Relaxed crystal structures

V2Si2O7 (P-31m), relaxed in r2SCAN+U:
{"group": "P-31m", "cell": {"a": 4.88, "c": 6.543}, "sites": [["V", "2c", "1/3", "2/3", 0], ["Si", "2e", 0, 0, 0.2556], ["O", "1b", 0, 0, 0.5], ["O", "6k", 0.3177, 0, 0.1717]]}

V2Si4O11 (P1), relaxed in r2SCAN+U:
{"group": "P1", "cell": {"a": 4.878, "b": 4.907, "c": 10.957, "alpha": 78, "beta": 89.96, "gamma": 60.21}, "sites": [["V", "1a", 0, 0, 0], ["V", "1a", 0.3333, 0.3333, 0.0001], ["Si", "1a", 0.6104, 0.9644, 0.5494], ["Si", "1a", 0.6184, 0.7629, 0.8436], ["Si", "1a", 0.7145, 0.5703, 0.1565], ["Si", "1a", 0.9092, 0.3674, 0.4507], ["O", "1a", 0.0154, 0.2853, 0.1051], ["O", "1a", 0.2814, 0.1017, 0.4621], ["O", "1a", 0.3179, 0.0481, 0.895], ["O", "1a", 0.3805, 0.6021, 0.1051], ["O", "1a", 0.5663, 0.8541, 0.6931], ["O", "1a", 0.6346, 0.4146, 0.8952], ["O", "1a", 0.6989, 0.9186, 0.1053], ["O", "1a", 0.7172, 0.23, 0.5381], ["O", "1a", 0.7554, 0.4776, 0.307], ["O", "1a", 0.8831, 0.666, 0.5], ["O", "1a", 0.9526, 0.7315, 0.8947]]}

V6Si2O13 (P-1), relaxed in r2SCAN+U:
{"group": "P-1", "cell": {"a": 4.952, "b": 4.961, "c": 11.486, "alpha": 102.17, "beta": 90.39, "gamma": 119.49}, "sites": [["V", "2i", 0.1617, 0.3096, 0.479], ["V", "2i", 0.2283, 0.4821, 0.7237], ["V", "2i", 0.4416, 0.8702, 0.299], ["Si", "2i", 0.0538, 0.0935, 0.1439], ["O", "1a", 0, 0, 0], ["O", "2i", 0.0818, 0.4425, 0.194], ["O", "2i", 0.1263, 0.9106, 0.3954], ["O", "2i", 0.2035, 0.7103, 0.6019], ["O", "2i", 0.2463, 0.178, 0.807], ["O", "2i", 0.3762, 0.1125, 0.1912], ["O", "2i", 0.4948, 0.3961, 0.6071]]}

V6Si4O17 (P1), relaxed in r2SCAN+U:
{"group": "P1", "cell": {"a": 4.958, "b": 4.975, "c": 15.242, "alpha": 90.98, "beta": 89.78, "gamma": 119.92}, "sites": [["V", "1a", 0.0117, 0.0096, 0.3496], ["V", "1a", 0.6755, 0.3428, 0.38], ["V", "1a", 0.0101, 0.0096, 0.5283], ["V", "1a", 0.6692, 0.3377, 0.2013], ["V", "1a", 0.3378, 0.6747, 0.2177], ["V", "1a", 0.3379, 0.6765, 0.5119], ["Si", "1a", 0.0003, 0.0018, 0.1046], ["Si", "1a", 0.6749, 0.3441, 0.625], ["Si", "1a", 0.7534, 0.3378, 0.8307], ["Si", "1a", 0.0851, 0.0027, 0.8989], ["O", "1a", -0.0182, -0.009, -0.0006], ["O", "1a", 0.6636, 0.3482, 0.7302], ["O", "1a", 0.0139, 0.3218, 0.1404], ["O", "1a", 0.6635, 0.0249, 0.5899], ["O", "1a", -0.007, 0.6516, 0.2882], ["O", "1a", 0.6945, 0.7032, 0.4403], ["O", "1a", 0.0117, 0.3176, 0.4401], ["O", "1a", 0.6591, 0.0315, 0.2881], ["O", "1a", 0.9913, 0.6469, 0.5903], ["O", "1a", 0.686, 0.7002, 0.142], ["O", "1a", 0.3089, 0.9949, 0.1384], ["O", "1a", 0.3696, 0.3545, 0.5879], ["O", "1a", 0.3108, -0.0069, 0.4425], ["O", "1a", 0.3666, 0.3454, 0.2903], ["O", "1a", 0.8759, 0.0937, 0.8389], ["O", "1a", 0.0295, 0.6705, 0.8646], ["O", "1a", 0.452, 0.2471, 0.8908]]}

V2Si3O9 (P321), relaxed in r2SCAN+U:
{"group": "P321", "cell": {"a": 8.432, "c": 9.124}, "sites": [["V", "1a", 0, 0, 0], ["V", "2d", "1/3", "2/3", -0.0028], ["V", "3e", 0.6649, 0, 0], ["Si", "6g", 0.3309, -0.0006, 0.1841], ["Si", "3f", 0.205, 0, 0.5], ["O", "3f", 0.821, 0, 0.5], ["O", "6g", 0.3205, -0.0016, 0.3599], ["O", "6g", 0.5439, 0.105, 0.1263], ["O", "6g", 0.2269, 0.1072, 0.1223], ["O", "6g", 0.2282, 0.7881, 0.1218]]}

V2O5 (C2/m), relaxed in r2SCAN+U:
{"group": "C2/m", "cell": {"a": 15.492, "b": 3.57, "c": 14.799, "beta": 97.83}, "sites": [["V", "4i", 0.6953, 0, 0.0723], ["V", "4i", 0.9188, 0, 0.0739], ["V", "4i", 0.8403, 0, 0.2683], ["V", "4i", 0.4763, 0, 0.3793], ["O", "2a", 0, 0, 0], ["O", "2d", 0, 0.5, 0.5], ["O", "4i", 0.7999, 0, 0.9636], ["O", "4i", 0.613, 0, 0.9525], ["O", "4i", 0.6297, 0, 0.1433], ["O", "4i", 0.8034, 0, 0.1446], ["O", "4i", 0.9713, 0, 0.1731], ["O", "4i", 0.9361, 0, 0.3712], ["O", "4i", 0.7545, 0, 0.312], ["O", "4i", 0.3781, 0, 0.2757], ["O", "4i", 0.5649, 0, 0.3407]]}
